Relaxed structures: GaP0.375Sb0.625/AlP on GaAs0.977P0.023(001)

Each layer is strained to the substrate's lattice, and an alloy is one quasirandom cell.

Bulk GaP0.375Sb0.625, strained in its (001) plane (GaP0.375Sb0.625), relaxed in r2SCAN+rVV10:
{"group": "Pm", "cell": {"a": 7.985, "b": 7.985, "c": 12.056, "beta": 90.0}, "sites": [["Ga", "1a", 0.2535, 0, 0.3114], ["Ga", "1a", 0.2691, 0, 0.8214], ["Ga", "1a", 0.7271, 0, 0.826], ["Ga", "1a", 0.7508, 0, 0.331], ["Ga", "1b", 0.2493, 0.5, 0.8054], ["Ga", "1b", 0.2659, 0.5, 0.3006], ["Ga", "1b", 0.7284, 0.5, 0.3197], ["Ga", "1b", 0.7517, 0.5, 0.8114], ["Ga", "2c", 0.0015, 0.2279, 0.5524], ["Ga", "2c", 0.0208, 0.2495, 0.0794], ["Ga", "2c", 0.4843, 0.2323, 0.0658], ["Ga", "2c", 0.4956, 0.2501, 0.5395], ["P", "1a", 0.0069, 0, 0.43], ["P", "1a", 0.4925, 0, 0.9456], ["P", "1a", 0.4957, 0, 0.4309], ["P", "1b", 0.4904, 0.5, 0.4302], ["P", "2c", 0.2589, 0.2449, 0.1938], ["Sb", "1a", 0.0034, 0, 0.944], ["Sb", "1b", 0.0035, 0.5, 0.4327], ["Sb", "1b", 0.0066, 0.5, 0.9443], ["Sb", "1b", 0.4949, 0.5, 0.9421], ["Sb", "2c", 0.2553, 0.2421, 0.6813], ["Sb", "2c", 0.7426, 0.2429, 0.6814], ["Sb", "2c", 0.7462, 0.2444, 0.1929]]}

Bulk AlP, strained in its (001) plane (AlP), relaxed in r2SCAN+rVV10:
{"group": "I-4m2", "cell": {"a": 3.992, "c": 5.271}, "sites": [["Al", "2a", 0, 0, 0], ["P", "2d", 0, 0.5, 0.75]]}

A superlattice of the two layers (24 Al, 24 Ga, 35 P and 13 Sb atoms), relaxed in r2SCAN:
96
Lattice="7.9847 0 0 0 7.9847 0 0 0 33.92" pbc="T T T"
Ga 3.87 0.033 0.796
Ga 0.148 3.996 0.843
Ga 3.87 3.96 0.796
Ga 0.148 7.981 0.843
P 2.028 0.018 2.289
Sb 5.979 0.021 2.303
P 2.028 3.974 2.289
Sb 5.979 3.972 2.303
Ga 2.085 5.988 3.613
Ga 2.012 1.996 3.704
Ga 5.99 1.996 3.949
Ga 5.844 5.988 3.867
P 0.049 1.996 5.169
P 3.949 1.996 5.166
P 3.909 5.989 5.163
Sb 0.033 5.988 5.256
Ga 3.952 0 6.502
Ga 3.952 3.992 6.502
Ga 0.014 0.189 6.676
Ga 0.014 3.803 6.676
Sb 2.041 0.066 8.239
Sb 5.925 0.059 8.23
Sb 2.041 3.927 8.239
Sb 5.925 3.934 8.23
Ga 1.988 5.989 9.751
Ga 6.004 5.989 9.812
Ga 2.148 1.996 9.943
Ga 5.805 1.996 9.989
Sb 0.024 1.996 11.435
P 3.936 1.996 11.441
Sb 0.05 5.989 11.438
Sb 3.956 5.989 11.406
Ga 3.876 0.149 12.907
Ga 3.876 3.844 12.907
Ga 0.163 0.005 13.083
Ga 0.163 3.988 13.083
P 2.078 0.047 14.459
Sb 5.953 0.053 14.47
P 2.078 3.946 14.459
Sb 5.953 3.939 14.47
Ga 2.15 5.989 15.748
Ga 2.028 1.996 15.909
Ga 5.782 5.989 15.996
Ga 5.999 1.996 16.167
Sb 0.038 5.989 17.287
P 0.072 1.996 17.375
P 3.948 1.996 17.387
P 3.902 5.989 17.379
Al 3.956 0.008 18.719
Al 3.955 3.984 18.719
Al 0.035 0.12 18.813
Al 0.035 3.873 18.813
P 2.02 0.02 20.132
P 5.966 0.02 20.062
P 2.02 3.972 20.132
P 5.966 3.973 20.062
Al 5.962 1.996 21.427
Al 1.998 5.988 21.432
Al 5.989 5.988 21.39
Al 2.022 1.996 21.472
P 4.003 5.988 22.75
P 7.977 5.988 22.744
P 4.003 1.996 22.798
P 7.975 1.996 22.751
Al 3.998 4.002 24.101
Al 7.982 3.994 24.085
Al 3.998 7.975 24.101
Al 7.982 7.983 24.085
P 1.994 3.996 25.424
P 5.993 3.996 25.423
P 1.994 7.981 25.424
P 5.993 7.981 25.423
Al 5.992 1.996 26.748
Al 1.998 1.996 26.758
Al 1.996 5.988 26.763
Al 5.992 5.988 26.752
P 4.004 1.996 28.086
P 7.978 1.996 28.086
P 4.003 5.988 28.088
P 7.977 5.988 28.084
Al 4.009 0 29.421
Al 4.009 3.992 29.421
Al 7.974 3.996 29.415
Al 7.974 7.981 29.415
P 1.995 3.996 30.712
P 1.995 7.981 30.712
P 5.996 3.996 30.784
P 5.996 7.981 30.784
Al 1.982 1.996 32.018
Al 2.002 5.988 32.038
Al 6.005 1.996 32.117
Al 5.995 5.988 32.135
P 0.055 1.996 33.417
P 3.941 1.996 33.359
P 0.06 5.988 33.417
P 3.948 5.988 33.41
